Relaxed structures from a DFT study of an N vacancy near the interface of Si2N2O on Si(001)

They can include metastable forms and reference structures, such as a clean host or a free molecule. Learned potentials proposed many of the starting structures, and made any amorphous part.

A periodic cell (H8N49O25Si161, charge +3), relaxed in r2SCAN:
243
Lattice="11.5491 0 0 0 11.5491 0 -0.0578 0.2343 28.0609" pbc="T T T"
O 7.35 7.572 0.127
N 11.428 0.251 0.168
N 3.688 3.503 0.437
Si 6.61 11.459 0.668
Si 9.656 3.87 0.825
Si 1.488 0.383 0.889
Si 5.89 7.698 0.882
Si 1.397 7.802 0.925
Si 9.781 0.115 0.979
Si 5.331 3.753 0.975
Si 10.519 7.811 1.007
Si 2.221 4.119 1.197
Si 5.881 1.799 2.134
Si 9.714 5.868 2.12
Si 1.96 9.843 2.054
Si 5.698 5.768 2.214
Si 5.999 9.676 2.151
Si 9.625 2.038 2.321
Si 9.813 9.686 2.257
Si 1.773 2.139 2.425
Si 1.983 6.052 2.42
Si 3.942 9.778 3.407
Si 3.886 1.916 3.506
Si 7.734 5.834 3.47
Si 7.694 1.967 3.612
Si -0.005 5.812 3.646
Si 7.847 9.629 3.583
Si 0.15 9.771 3.622
Si 3.912 5.936 3.702
Si 11.469 2.043 3.773
Si 3.882 0.057 4.922
Si 3.889 3.89 4.89
Si 7.719 3.941 4.906
Si 7.753 7.717 4.937
Si 3.927 7.906 4.936
Si 7.755 11.577 4.946
Si 0.034 0.082 5.046
Si 0.043 7.799 4.95
Si 11.537 3.966 5.076
Si 1.986 0.072 6.329
Si 5.81 0.064 6.28
Si 1.986 3.897 6.293
Si 5.8 3.937 6.265
Si 9.589 3.935 6.344
Si 1.985 7.794 6.29
Si 5.83 7.811 6.31
Si 9.662 7.769 6.32
Si 9.638 0.053 6.353
Si 5.796 2.013 7.628
Si 1.976 5.837 7.628
Si 5.774 5.849 7.645
Si 1.959 2 7.674
Si 9.617 2.002 7.682
Si 9.625 5.849 7.696
Si 1.949 9.699 7.68
Si 5.803 9.726 7.681
Si 9.622 9.688 7.707
Si 0.014 2.004 9.007
Si 3.886 2.022 9.01
Si 7.691 2.007 9.025
Si 0.043 5.796 8.987
Si 3.864 5.816 9.022
Si 7.685 5.83 9.031
Si 0.023 9.692 9.031
Si 3.875 9.714 9.036
Si 7.697 9.724 9.064
Si 0.024 7.723 10.321
Si 3.847 7.756 10.338
Si 0.003 0.093 10.366
Si 3.857 0.121 10.374
Si 7.677 0.117 10.414
Si 0.012 3.901 10.401
Si 3.835 3.905 10.422
Si 7.677 3.905 10.417
Si 7.663 7.766 10.357
Si 9.631 7.718 11.631
Si 9.633 0.099 11.727
Si 1.93 0.164 11.723
Si 5.743 7.715 11.714
Si 1.934 7.754 11.691
Si 5.746 0.123 11.78
Si 1.908 3.896 11.813
Si 5.75 3.876 11.796
Si 9.627 3.887 11.76
Si 9.619 9.645 12.937
Si 1.902 9.739 12.941
Si 9.568 5.853 13.046
Si 5.694 9.67 12.988
Si 5.75 5.809 13.116
Si 1.922 5.867 13.105
Si 9.652 1.978 13.167
Si 1.888 1.994 13.253
Si 5.717 2.002 13.253
Si 7.673 9.522 14.211
Si 3.761 9.691 14.337
Si -0.003 9.814 14.273
Si 11.488 5.983 14.373
Si 7.732 1.927 14.524
Si 3.844 5.795 14.505
Si 7.679 5.766 14.467
Si 3.779 1.978 14.705
Si 11.51 2.033 14.679
Si 7.63 11.358 15.583
Si 7.58 7.732 15.738
Si 3.757 7.794 15.709
Si 11.494 7.98 15.652
Si 11.514 4.18 15.823
Si 7.806 3.877 15.89
Si 3.768 11.437 15.905
Si 11.399 11.49 15.914
Si 3.778 3.994 16.072
Si 9.539 8.208 16.919
Si 5.818 10.688 16.892
Si 1.823 7.846 17.068
Si 5.623 8.178 17.056
Si 5.869 3.672 17.199
Si 1.771 11.087 17.241
Si 9.335 11.103 17.17
Si 9.712 4.402 17.315
Si 1.754 4.631 17.305
O 9.249 0.993 17.995
N 1.661 6.284 18.02
N 1.846 9.426 17.958
N 9.077 9.577 18.055
N 6.072 2.199 18.237
H 10.068 3.328 18.266
O 5.283 7.281 18.431
O 1.416 3.507 18.478
Si 9.734 6.555 18.469
N 1.854 0.644 18.585
N 6.271 4.703 18.602
Si 6.128 0.502 18.719
N 8.23 7.142 19.105
Si 1.653 2.194 19.384
Si 5.479 5.991 19.409
Si 8.819 1.447 19.48
Si 6.646 3.273 19.467
Si 8.278 8.841 19.494
N 4.82 11.227 19.597
Si 3.263 0.326 19.67
Si 1.095 6.526 19.673
N 10.992 6.976 19.66
Si 1.606 9.42 19.663
N 7.459 0.485 19.88
N 3.319 2.058 19.872
H 7.9 6.664 19.939
N 8.231 3.019 19.955
N 4.052 5.139 19.969
O 6.799 9.396 19.954
O 0.039 9.59 20.05
N 2.088 7.881 20.322
O 10.102 1.156 20.427
Si 4.1 3.422 20.467
N 2.463 10.608 20.562
Si 10.814 8.331 20.742
Si 5.483 10.032 20.75
O 5.663 3.135 20.777
N 1.357 5.267 20.785
O 6.206 6.467 20.835
N 0.781 2.481 20.945
N 9.208 8.767 20.955
Si 2.99 5.478 21.259
N 4.706 8.609 21.426
Si 7.451 0.336 21.601
Si 10.805 2.05 21.582
Si 8.41 3.269 21.675
O 10.026 3.496 21.776
Si 1.226 3.909 21.812
Si 3.055 8.152 21.786
N 3.079 3.792 21.852
N 5.974 11.156 22.006
H 7.661 4.445 22.098
Si 5.891 7.477 22.109
O 11.491 8.056 22.196
Si 2.36 10.788 22.233
N 8.673 10.973 22.34
O 3.53 0.276 22.546
N 8.008 1.776 22.483
N 3.029 6.596 22.504
Si 8.678 9.289 22.494
N 7.181 8.439 22.772
O 1.032 11.432 22.835
N 2.56 9.285 22.972
Si 5.013 0.405 23.16
N 10.712 1.424 23.202
N 5.068 2.122 23.251
H 5.947 2.619 23.274
Si 3.612 2.953 23.325
Si 9.105 0.714 23.406
N 0.781 4.235 23.498
N 5.348 6.47 23.476
H 6.828 8.715 23.69
Si 11.06 7.989 23.764
Si 0.776 1.116 23.855
N 2.187 2.155 23.901
N 9.754 9.118 23.907
O 7.873 5.871 24.006
Si 3.749 6.05 23.993
N 10.461 6.431 24.037
N 3.454 4.37 24.314
Si 11.281 5.042 24.526
Si 2.123 9.346 24.63
Si 6.417 5.963 24.662
Si 1.951 3.661 24.777
N 0.873 8.136 24.828
N 5.155 11.421 24.769
Si 9.154 5.871 24.95
N 8.555 11.562 24.917
H 4.959 10.458 25.017
H 1.621 10.647 24.959
N 9.845 4.325 25.227
O 6.097 4.464 25.184
Si 9.258 10.035 25.284
O 0.588 0.827 25.442
N 3.227 6.779 25.453
O 3.4 9.31 25.714
O 6.409 7.115 25.82
N 0.73 5.469 25.909
Si 1.522 6.954 25.9
N 6.904 1.9 26.015
Si 5.453 0.888 26.086
O 8.135 9.175 26.104
N 4.528 2.314 26.348
Si 5.964 3.309 26.307
O 8.861 6.636 26.35
O 10.481 10.521 26.264
Si 8.29 0.996 26.358
N 9.806 1.758 26.403
N 1.827 3.244 26.425
Si 11.024 0.515 26.55
Si 7.686 7.72 26.634
Si 9.762 3.437 26.693
Si 3.542 7.984 26.665
Si 3.143 2.537 27.287
Si 0.931 4.403 27.321
N 1.986 7.683 27.404
O 5.584 11.49 27.409
O 6.203 4.118 27.687
H 10.067 8.175 27.651
O 2.588 1.083 27.849
N 10.971 3.896 27.812
O 4.697 8.09 27.76
N 8.198 0.311 28.019

A periodic cell (H8N49O25Si161, charge +3), relaxed in r2SCAN:
243
Lattice="11.5491 0 0 0 11.5491 0 -0.0578 0.2343 28.0609" pbc="T T T"
O 7.349 7.487 0.1
N 11.322 0.262 0.176
N 3.589 3.447 0.23
Si 6.515 11.47 0.669
Si 5.225 3.694 0.849
Si 1.386 0.359 0.884
Si 5.887 7.631 0.855
Si 1.396 7.785 0.909
Si 9.697 0.056 0.961
Si 10.524 7.799 0.999
Si 2.123 4.063 1.052
Si 9.997 3.903 1.185
Si 1.92 9.83 2.038
Si 5.798 1.802 2.115
Si 5.954 9.637 2.103
Si 5.643 5.694 2.161
Si 9.745 5.938 2.245
Si 9.544 1.95 2.348
Si 1.983 5.989 2.349
Si 9.77 9.653 2.257
Si 1.726 2.127 2.386
Si 3.91 9.759 3.384
Si 3.827 1.915 3.501
Si 7.67 5.794 3.472
Si 7.597 1.995 3.622
Si 7.79 9.613 3.56
Si 0.119 9.761 3.612
Si 0.061 5.82 3.706
Si 3.888 5.911 3.674
Si 11.449 2.057 3.777
Si 3.848 0.04 4.9
Si 3.858 3.881 4.885
Si 7.691 3.938 4.935
Si 7.714 7.706 4.92
Si 3.897 7.885 4.911
Si 7.712 11.571 4.921
Si 0.001 0.072 5.034
Si 0.043 7.818 4.976
Si 11.513 3.958 5.102
Si 1.961 0.067 6.32
Si 5.776 0.059 6.267
Si 9.6 0.054 6.336
Si 1.971 3.888 6.309
Si 5.76 3.933 6.275
Si 1.982 7.793 6.304
Si 5.796 7.798 6.3
Si 9.632 7.758 6.308
Si 9.564 3.936 6.364
Si 5.779 2.002 7.629
Si 1.961 5.833 7.638
Si 1.948 1.986 7.681
Si 9.6 1.992 7.685
Si 5.753 5.847 7.652
Si 9.607 5.852 7.705
Si 1.934 9.7 7.686
Si 5.785 9.718 7.67
Si 9.6 9.685 7.691
Si 0 1.997 9.008
Si 3.876 2.016 9.017
Si 7.676 2.004 9.03
Si 0.027 5.798 8.993
Si 3.849 5.816 9.034
Si 7.667 5.831 9.037
Si 0.001 9.689 9.027
Si 3.865 9.716 9.038
Si 7.681 9.722 9.058
Si 0.014 7.724 10.326
Si 3.841 7.758 10.347
Si -0.004 0.089 10.369
Si 3.857 0.117 10.383
Si 7.673 0.112 10.417
Si 0.004 3.898 10.402
Si 3.829 3.901 10.429
Si 7.671 3.904 10.422
Si 7.659 7.769 10.363
Si 9.626 7.717 11.642
Si 9.63 0.101 11.735
Si 1.928 0.166 11.724
Si 5.742 7.718 11.722
Si 1.925 7.756 11.695
Si 5.749 0.126 11.791
Si 1.901 3.897 11.816
Si 5.746 3.878 11.803
Si 9.624 3.888 11.766
Si 9.625 9.647 12.946
Si 1.905 9.742 12.941
Si 5.7 9.673 12.998
Si 5.754 5.812 13.122
Si 1.923 5.869 13.109
Si 9.573 5.851 13.06
Si 9.655 1.981 13.176
Si 1.891 1.997 13.256
Si 5.721 2.005 13.26
Si 7.685 9.523 14.225
Si 3.763 9.695 14.34
Si 0.01 9.828 14.281
Si 11.497 5.985 14.389
Si 7.737 1.936 14.535
Si 3.845 5.8 14.508
Si 7.683 5.758 14.479
Si -0.03 2.044 14.691
Si 3.783 1.991 14.711
Si 7.632 11.365 15.586
Si 7.58 7.727 15.744
Si 3.764 7.8 15.71
Si 11.504 7.993 15.655
Si -0.013 4.185 15.845
Si 7.811 3.877 15.914
Si 3.785 11.445 15.897
Si 11.419 11.503 15.923
Si 3.796 4.005 16.079
Si 9.546 8.22 16.908
Si 5.823 10.685 16.898
Si 1.841 7.864 17.085
Si 5.627 8.169 17.071
Si 5.876 3.667 17.235
Si 9.351 11.114 17.178
Si 9.729 4.411 17.33
Si 1.786 4.649 17.332
Si 1.802 11.106 17.262
O 9.259 1.007 17.988
N 1.673 6.309 18.019
N 1.877 9.445 17.964
N 9.08 9.583 18.04
N 6.062 2.193 18.257
H 10.088 3.35 18.294
O 5.293 7.264 18.431
O 1.48 3.507 18.482
Si 9.75 6.572 18.47
N 1.909 0.661 18.592
N 6.287 4.694 18.621
Si 6.133 0.498 18.727
N 8.235 7.147 19.075
Si 1.706 2.207 19.417
Si 5.478 5.974 19.43
Si 8.827 1.458 19.481
Si 6.622 3.264 19.507
Si 8.273 8.837 19.483
N 11 7.04 19.633
N 4.832 11.203 19.588
Si 3.294 0.341 19.709
Si 1.095 6.556 19.684
Si 1.626 9.454 19.682
N 7.477 0.473 19.864
H 7.882 6.662 19.897
O 6.79 9.38 19.911
N 3.352 2.048 19.955
N 8.223 3.016 19.958
N 4.082 5.133 19.994
O 0.045 9.649 20.004
N 2.084 7.911 20.329
O 10.106 1.161 20.427
N 2.487 10.629 20.595
Si 4.093 3.407 20.662
Si 10.824 8.398 20.715
Si 5.486 10 20.738
O 5.687 3.117 20.841
N 1.312 5.306 20.771
O 6.254 6.47 20.83
N 0.784 2.485 20.927
N 9.203 8.772 20.941
Si 2.971 5.467 21.241
N 4.702 8.581 21.422
Si 7.467 0.328 21.583
Si 10.821 2.063 21.576
Si 8.412 3.263 21.678
O 10.024 3.493 21.775
Si 1.307 3.9 21.777
Si 3.05 8.126 21.806
N 3.027 3.871 21.872
N 6 11.125 21.975
H 7.666 4.433 22.121
Si 5.883 7.449 22.106
O -0.032 8.188 22.172
Si 2.389 10.774 22.272
N 8.689 10.968 22.324
N 8.016 1.763 22.479
N 3.006 6.578 22.514
Si 8.662 9.287 22.482
N 7.142 8.476 22.747
O 3.579 11.736 22.692
O 1.038 11.4 22.846
N 2.573 9.259 22.986
Si 5.097 0.312 23.202
N 10.725 1.419 23.199
Si 9.12 0.705 23.388
N 5.145 2.024 23.364
H 6.021 2.527 23.365
N 0.767 4.262 23.432
N 5.33 6.397 23.461
H 6.729 8.868 23.596
Si 11.086 8.07 23.732
Si 0.777 1.075 23.875
N 2.168 2.108 23.949
O 7.883 6.033 23.866
N 10.489 6.502 23.92
N 9.732 9.127 23.906
Si 3.728 5.968 23.984
Si 3.849 2.606 24.269
N 3.449 4.305 24.433
Si 11.276 5.105 24.417
Si 1.849 3.655 24.644
Si 6.461 5.973 24.613
Si 2.175 9.36 24.641
Si 9.165 5.943 24.796
N 0.858 8.214 24.843
N 5.35 11.327 24.801
N 8.534 11.543 24.893
N 9.835 4.361 25.008
H 1.768 10.697 24.968
H 5.114 10.387 25.097
O 6.394 4.471 25.233
Si 9.222 10.019 25.28
O 0.509 0.74 25.445
N 3.169 6.76 25.419
O 3.447 9.279 25.729
O 6.389 7.122 25.778
N 4.104 2.077 25.94
N 0.585 5.56 25.891
Si 1.475 6.984 25.881
Si 5.368 0.944 26.053
N 6.839 1.881 26.096
O 8.1 9.166 26.11
Si 8.226 0.919 26.349
N 1.561 3.245 26.327
O 8.848 6.617 26.251
O 10.391 10.508 26.322
N 9.715 1.763 26.398
Si 7.06 3.55 26.422
Si 9.472 3.461 26.414
Si 10.94 0.513 26.549
Si 7.671 7.694 26.594
Si 3.537 7.928 26.642
Si 2.931 2.475 27.1
Si 0.672 4.415 27.214
N 1.972 7.677 27.393
O 5.412 11.658 27.467
N 10.564 4.071 27.675
O 4.687 8 27.748
H 10.02 8.053 27.656
O 2.412 1.075 27.801
O 6.31 4.097 27.753
N 8.117 0.258 28.016

A periodic cell (H8N49O25Si161, charge +1), relaxed in r2SCAN:
243
Lattice="11.5491 0 0 0 11.5491 0 -0.0578 0.2343 28.0609" pbc="T T T"
O 7.358 7.595 0.12
N 11.411 0.254 0.169
N 3.645 3.466 0.4
Si 5.371 3.689 0.743
Si 6.598 11.454 0.672
Si 1.47 0.362 0.896
Si 9.688 3.904 0.92
Si 5.889 7.696 0.875
Si 1.39 7.796 0.937
Si 9.772 0.117 0.99
Si 10.522 7.822 1.015
Si 2.207 4.097 1.186
Si 1.954 9.834 2.048
Si 5.901 1.816 2.066
Si 5.733 5.697 2.077
Si 5.993 9.668 2.136
Si 9.726 5.902 2.158
Si 9.634 2.026 2.339
Si 9.806 9.692 2.259
Si 1.767 2.12 2.409
Si 1.985 6.032 2.403
Si 7.715 5.822 3.447
Si 3.941 9.764 3.399
Si 3.903 1.92 3.461
Si 7.682 1.97 3.596
Si 3.954 5.894 3.622
Si 7.836 9.62 3.58
Si 0.146 9.76 3.624
Si 0.013 5.804 3.661
Si 11.478 2.04 3.781
Si 3.903 3.875 4.85
Si 3.885 0.057 4.884
Si 7.719 3.932 4.888
Si 7.739 7.705 4.919
Si 0.05 7.791 4.948
Si 3.952 7.864 4.882
Si 7.746 11.575 4.925
Si 0.034 0.072 5.037
Si -0.008 3.952 5.075
Si 5.795 3.936 6.248
Si 1.993 0.07 6.309
Si 5.803 0.059 6.263
Si 2.001 3.895 6.271
Si 9.586 3.934 6.335
Si 2.007 7.775 6.263
Si 5.824 7.802 6.302
Si 9.656 7.753 6.307
Si 9.63 11.598 6.339
Si 5.799 2.009 7.611
Si 1.989 5.824 7.612
Si 5.776 5.839 7.635
Si 1.969 1.999 7.655
Si 9.617 1.997 7.669
Si 9.624 5.838 7.69
Si 1.966 9.688 7.653
Si 5.801 9.722 7.667
Si 9.617 9.679 7.689
Si 0.018 2.001 8.992
Si 3.886 2.02 9
Si 7.689 2.004 9.015
Si 0.05 5.795 8.976
Si 3.863 5.815 9.017
Si 7.684 5.831 9.027
Si 0.029 9.683 9.008
Si 3.875 9.71 9.032
Si 7.694 9.72 9.055
Si 0.031 7.717 10.314
Si 3.852 7.749 10.337
Si 0.011 0.087 10.353
Si 3.864 0.123 10.372
Si 7.682 0.116 10.408
Si 0.019 3.896 10.395
Si 3.843 3.902 10.419
Si 7.682 3.899 10.412
Si 7.664 7.761 10.356
Si 9.633 7.724 11.625
Si 9.637 0.098 11.718
Si 1.931 0.157 11.721
Si 5.741 7.719 11.712
Si 1.936 7.754 11.69
Si 5.749 0.121 11.778
Si 1.913 3.894 11.812
Si 5.754 3.876 11.795
Si 9.63 3.888 11.756
Si 9.629 9.647 12.939
Si 9.579 5.856 13.045
Si 1.909 9.735 12.952
Si 5.702 9.669 12.99
Si 5.755 5.809 13.118
Si 1.927 5.868 13.11
Si 9.663 1.974 13.168
Si 1.894 1.991 13.256
Si 5.729 2.004 13.256
Si 7.673 9.531 14.205
Si 3.772 9.692 14.339
Si -0.004 9.812 14.273
Si 11.49 5.986 14.374
Si 7.74 1.929 14.523
Si 3.85 5.797 14.505
Si 7.685 5.773 14.465
Si 3.788 1.975 14.704
Si 11.514 2.031 14.681
Si 7.647 11.358 15.59
Si 7.592 7.74 15.738
Si 3.765 7.796 15.719
Si 11.506 7.983 15.662
Si -0.027 4.184 15.829
Si 7.815 3.882 15.892
Si 3.778 11.436 15.913
Si 11.41 11.484 15.926
Si 3.781 3.995 16.074
Si 9.541 8.21 16.925
Si 5.83 10.688 16.891
Si 1.831 7.853 17.065
Si 5.635 8.18 17.058
Si 5.873 3.679 17.192
Si 1.784 11.089 17.237
Si 9.342 11.106 17.166
Si 9.718 4.407 17.319
Si 1.76 4.634 17.303
O 9.255 0.996 18.002
N 1.664 6.288 18.027
N 1.861 9.43 17.971
N 9.081 9.583 18.069
N 6.067 2.201 18.24
H 10.069 3.336 18.276
O 5.293 7.29 18.448
O 1.427 3.511 18.485
Si 9.734 6.563 18.475
N 1.864 0.647 18.593
N 6.27 4.707 18.608
Si 6.128 0.5 18.713
N 8.235 7.149 19.13
Si 1.659 2.196 19.385
Si 5.483 5.995 19.416
Si 8.816 1.449 19.479
Si 6.64 3.275 19.464
Si 8.282 8.853 19.498
N 4.822 11.226 19.603
Si 3.268 0.329 19.674
Si 1.096 6.537 19.67
N 10.994 6.993 19.671
Si 1.617 9.427 19.668
N 7.455 0.49 19.884
N 3.32 2.059 19.894
N 8.226 3.021 19.951
N 4.054 5.143 19.978
H 7.911 6.677 19.969
O 6.803 9.396 19.984
O 0.053 9.604 20.067
N 2.093 7.888 20.334
O 10.092 1.159 20.438
Si 4.101 3.427 20.479
N 2.474 10.612 20.576
Si 10.815 8.348 20.75
O 5.666 3.139 20.783
N 1.358 5.277 20.784
Si 5.48 10.034 20.762
N 0.774 2.489 20.944
O 6.197 6.461 20.858
N 9.212 8.796 20.963
Si 2.989 5.487 21.261
N 4.713 8.609 21.458
Si 7.438 0.352 21.603
Si 10.798 2.062 21.582
Si 8.401 3.282 21.665
O 10.018 3.507 21.772
Si 1.224 3.918 21.805
Si 3.055 8.159 21.798
N 3.076 3.803 21.861
N 5.963 11.167 22.012
H 7.661 4.466 22.081
Si 5.89 7.459 22.142
O 11.48 8.073 22.211
Si 2.354 10.796 22.244
N 8.651 10.99 22.36
N 7.992 1.796 22.483
N 3.035 6.6 22.511
Si 8.669 9.303 22.502
O 3.52 0.28 22.581
N 7.2 8.4 22.802
O 1.021 11.448 22.829
N 2.544 9.29 22.981
Si 5.012 0.421 23.17
N 10.697 1.439 23.204
N 5.05 2.139 23.254
H 5.927 2.635 23.335
Si 3.591 2.963 23.343
Si 9.083 0.742 23.416
N 0.766 4.257 23.477
N 5.345 6.435 23.516
Si 11.035 8.007 23.773
H 6.902 8.595 23.759
Si 0.76 1.128 23.855
N 2.159 2.175 23.897
N 9.741 9.149 23.916
Si 3.736 6.049 24.006
N 10.415 6.448 24.021
O 7.801 5.753 24.077
N 3.43 4.376 24.334
Si 11.262 5.063 24.497
Si 2.101 9.351 24.638
Si 1.913 3.681 24.785
Si 6.375 5.983 24.771
N 0.851 8.137 24.833
N 5.194 11.45 24.772
Si 9.126 5.864 24.95
N 8.528 11.615 24.933
H 5.101 10.472 25.015
H 1.578 10.647 24.954
N 9.847 4.328 25.195
Si 9.253 10.09 25.285
O 0.574 0.843 25.438
N 3.214 6.798 25.451
O 6.018 4.624 25.572
O 3.371 9.329 25.723
O 6.427 7.27 25.772
N 0.728 5.463 25.88
Si 1.511 6.956 25.904
Si 5.45 0.925 26.098
N 6.878 1.969 26.11
O 8.156 9.241 26.135
O 10.488 10.555 26.243
N 4.474 2.305 26.34
O 8.851 6.674 26.326
Si 8.268 1.036 26.402
N 9.799 1.784 26.416
N 1.754 3.222 26.418
Si 11.016 0.544 26.559
Si 5.901 3.346 26.595
Si 9.747 3.457 26.648
Si 7.706 7.785 26.636
Si 3.522 8.002 26.671
Si 3.08 2.502 27.269
Si 0.891 4.405 27.325
N 1.97 7.682 27.405
O 5.586 11.488 27.395
O 8.51 3.884 27.696
O 4.693 8.095 27.747
H 10.072 8.16 27.656
O 2.54 1.042 27.818
N 10.897 3.972 27.802
N 8.197 0.309 28.026

A periodic cell (H8N49O25Si161, charge -1), relaxed in r2SCAN:
243
Lattice="11.5491 0 0 0 11.5491 0 -0.0578 0.2343 28.0609" pbc="T T T"
O 7.339 7.569 0.087
N 11.34 0.283 0.189
N 3.563 3.36 0.21
Si 5.255 3.615 0.634
Si 6.517 11.491 0.692
Si 1.411 0.321 0.893
Si 1.368 7.728 0.928
Si 5.874 7.65 0.856
Si 9.708 0.132 1.011
Si 10.502 7.782 1.039
Si 2.054 3.981 1.102
Si 10.705 3.943 1.379
Si 5.689 5.628 2.024
Si 1.916 9.783 2.035
Si 5.875 1.841 2.076
Si 5.964 9.644 2.112
Si 9.745 5.884 2.224
Si 9.673 2.055 2.328
Si 9.787 9.68 2.253
Si 1.792 2.056 2.412
Si 1.924 5.926 2.359
Si 7.687 5.81 3.41
Si 3.917 9.74 3.385
Si 3.905 1.883 3.476
Si 7.7 2.013 3.561
Si 3.912 5.867 3.567
Si 7.812 9.617 3.565
Si 0.127 9.751 3.635
Si 0.014 5.874 3.718
Si 11.497 1.988 3.793
Si 3.894 3.866 4.834
Si 7.75 0.046 4.891
Si 7.712 3.948 4.883
Si 7.714 7.693 4.9
Si 3.933 7.833 4.86
Si 3.9 11.576 4.892
Si -0.004 3.948 5.041
Si 0.061 7.821 5.015
Si 0.061 0.05 5.069
Si 5.786 3.934 6.237
Si 1.992 3.891 6.26
Si 9.595 3.934 6.316
Si 2.023 7.791 6.293
Si 5.81 7.797 6.29
Si 9.632 7.76 6.308
Si 2.018 11.598 6.331
Si 5.821 11.599 6.26
Si 9.629 11.594 6.327
Si 5.799 2.008 7.602
Si 1.989 5.819 7.61
Si 5.773 5.837 7.628
Si 1.976 1.997 7.651
Si 9.617 1.998 7.655
Si 9.624 5.836 7.68
Si 1.994 9.687 7.688
Si 5.805 9.714 7.666
Si 9.603 9.681 7.688
Si 0.019 2 8.983
Si 3.89 2.022 9
Si 7.692 2.007 9.008
Si 0.049 5.798 8.971
Si 3.865 5.814 9.016
Si 7.686 5.829 9.02
Si 0.028 9.684 9.003
Si 3.897 9.716 9.057
Si 7.692 9.72 9.063
Si 0.033 7.719 10.313
Si 3.864 7.745 10.344
Si 0.013 0.089 10.35
Si 3.873 0.133 10.383
Si 7.682 0.122 10.408
Si 0.023 3.897 10.39
Si 3.85 3.904 10.421
Si 7.687 3.901 10.411
Si 7.674 7.758 10.357
Si 9.641 7.724 11.632
Si 9.64 0.105 11.718
Si 1.934 0.165 11.722
Si 5.754 7.717 11.716
Si 1.941 7.758 11.69
Si 5.757 0.135 11.786
Si 1.916 3.899 11.812
Si 5.761 3.881 11.797
Si 9.637 3.892 11.758
Si 9.637 9.653 12.94
Si 1.915 9.741 12.951
Si 5.709 9.674 12.985
Si 5.768 5.812 13.125
Si 1.933 5.873 13.112
Si 9.591 5.857 13.056
Si 9.672 1.98 13.174
Si 1.9 1.998 13.261
Si 5.737 2.015 13.266
Si 7.678 9.536 14.201
Si 3.781 9.699 14.335
Si 0.005 9.827 14.278
Si 11.502 5.994 14.39
Si 7.75 1.939 14.532
Si 3.859 5.808 14.506
Si 7.696 5.771 14.477
Si -0.025 2.044 14.692
Si 3.795 1.989 14.709
Si 7.657 11.362 15.586
Si 7.594 7.747 15.734
Si 3.77 7.807 15.721
Si -0.032 8.001 15.669
Si 7.824 3.883 15.916
Si -0.006 4.195 15.852
Si 3.791 11.442 15.908
Si 11.43 11.496 15.939
Si 3.796 4.013 16.078
Si 9.543 8.225 16.915
Si 5.84 10.689 16.886
Si 1.841 7.874 17.08
Si 5.641 8.175 17.064
Si 5.876 3.678 17.214
Si 9.351 11.118 17.164
Si 9.734 4.42 17.336
Si 1.79 4.654 17.323
Si 1.813 11.107 17.253
O 9.252 1.012 17.987
N 1.668 6.315 18.027
N 1.884 9.451 17.985
N 9.083 9.594 18.061
N 6.043 2.196 18.25
H 10.089 3.356 18.3
O 5.301 7.276 18.439
O 1.492 3.509 18.48
Si 9.744 6.588 18.473
N 1.907 0.659 18.6
N 6.275 4.701 18.618
Si 6.121 0.495 18.713
N 8.237 7.163 19.108
Si 1.703 2.206 19.411
Si 5.471 5.981 19.429
Si 8.809 1.458 19.47
Si 6.601 3.266 19.491
Si 8.276 8.86 19.491
N 10.992 7.065 19.645
N 4.824 11.202 19.586
Si 3.287 0.341 19.71
Si 1.085 6.57 19.676
Si 1.631 9.46 19.69
N 7.46 0.477 19.866
N 8.204 3.018 19.937
H 7.886 6.682 19.932
N 3.344 2.046 19.967
N 4.072 5.14 19.991
O 6.787 9.38 19.952
O 0.056 9.664 20.05
N 2.081 7.917 20.341
O 10.08 1.164 20.428
N 2.494 10.633 20.613
Si 4.08 3.414 20.661
Si 10.815 8.411 20.736
Si 5.471 10.008 20.747
O 5.676 3.128 20.834
N 1.296 5.317 20.762
O 6.228 6.471 20.845
N 0.763 2.493 20.904
N 9.201 8.821 20.955
Si 2.952 5.475 21.23
N 4.7 8.59 21.456
Si 7.442 0.349 21.586
Si 10.801 2.079 21.561
Si 8.389 3.284 21.65
O 10 3.51 21.744
Si 1.284 3.905 21.765
Si 3.04 8.133 21.819
N 3.003 3.88 21.856
N 5.977 11.139 21.976
H 7.656 4.469 22.071
Si 5.877 7.439 22.138
O 11.474 8.168 22.203
Si 2.362 10.777 22.289
N 8.647 10.997 22.359
N 7.984 1.796 22.464
N 3.004 6.579 22.508
Si 8.652 9.311 22.504
N 7.183 8.402 22.794
O 1.01 11.429 22.831
O 3.556 11.711 22.754
N 2.524 9.255 22.994
Si 5.086 0.321 23.214
N 10.696 1.448 23.18
N 5.097 2.037 23.338
Si 9.086 0.759 23.402
H 5.979 2.527 23.398
N 0.707 4.254 23.391
N 5.321 6.398 23.494
H 6.88 8.609 23.747
Si 11.026 8.057 23.764
Si 0.743 1.105 23.867
N 2.125 2.139 23.909
N 10.4 6.492 23.933
N 9.712 9.174 23.933
O 7.784 5.796 24.022
Si 3.711 5.972 23.986
Si 3.793 2.605 24.259
N 3.405 4.315 24.41
Si 11.227 5.092 24.4
Si 1.8 3.696 24.646
Si 6.365 5.986 24.742
Si 2.109 9.357 24.652
N 0.817 8.185 24.848
N 5.398 11.341 24.797
Si 9.119 5.908 24.877
H 1.641 10.68 24.949
N 8.527 11.657 24.925
N 9.831 4.363 25.097
H 5.292 10.375 25.075
Si 9.206 10.117 25.296
O 0.456 0.774 25.426
N 3.187 6.806 25.4
O 6.044 4.627 25.565
O 6.402 7.277 25.739
O 3.365 9.324 25.75
N 0.702 5.483 25.774
N 4.079 2.044 25.908
Si 1.49 6.962 25.864
Si 5.367 0.939 26.066
N 6.776 1.964 26.132
O 8.064 9.285 26.11
O 8.86 6.752 26.237
N 1.569 3.18 26.29
O 10.382 10.572 26.324
Si 8.206 1.045 26.405
N 9.71 1.849 26.466
Si 10.925 0.579 26.584
Si 9.604 3.551 26.592
Si 7.679 7.804 26.598
Si 6.564 3.588 26.745
Si 3.504 7.966 26.654
Si 2.912 2.424 27.096
O 8.11 3.98 27.114
Si 0.783 4.398 27.193
N 1.951 7.646 27.386
O 5.417 11.645 27.468
N 10.726 4.149 27.689
O 4.676 8.053 27.732
H 10.027 8.124 27.686
O 2.404 1.001 27.758
N 8.115 0.324 28.033
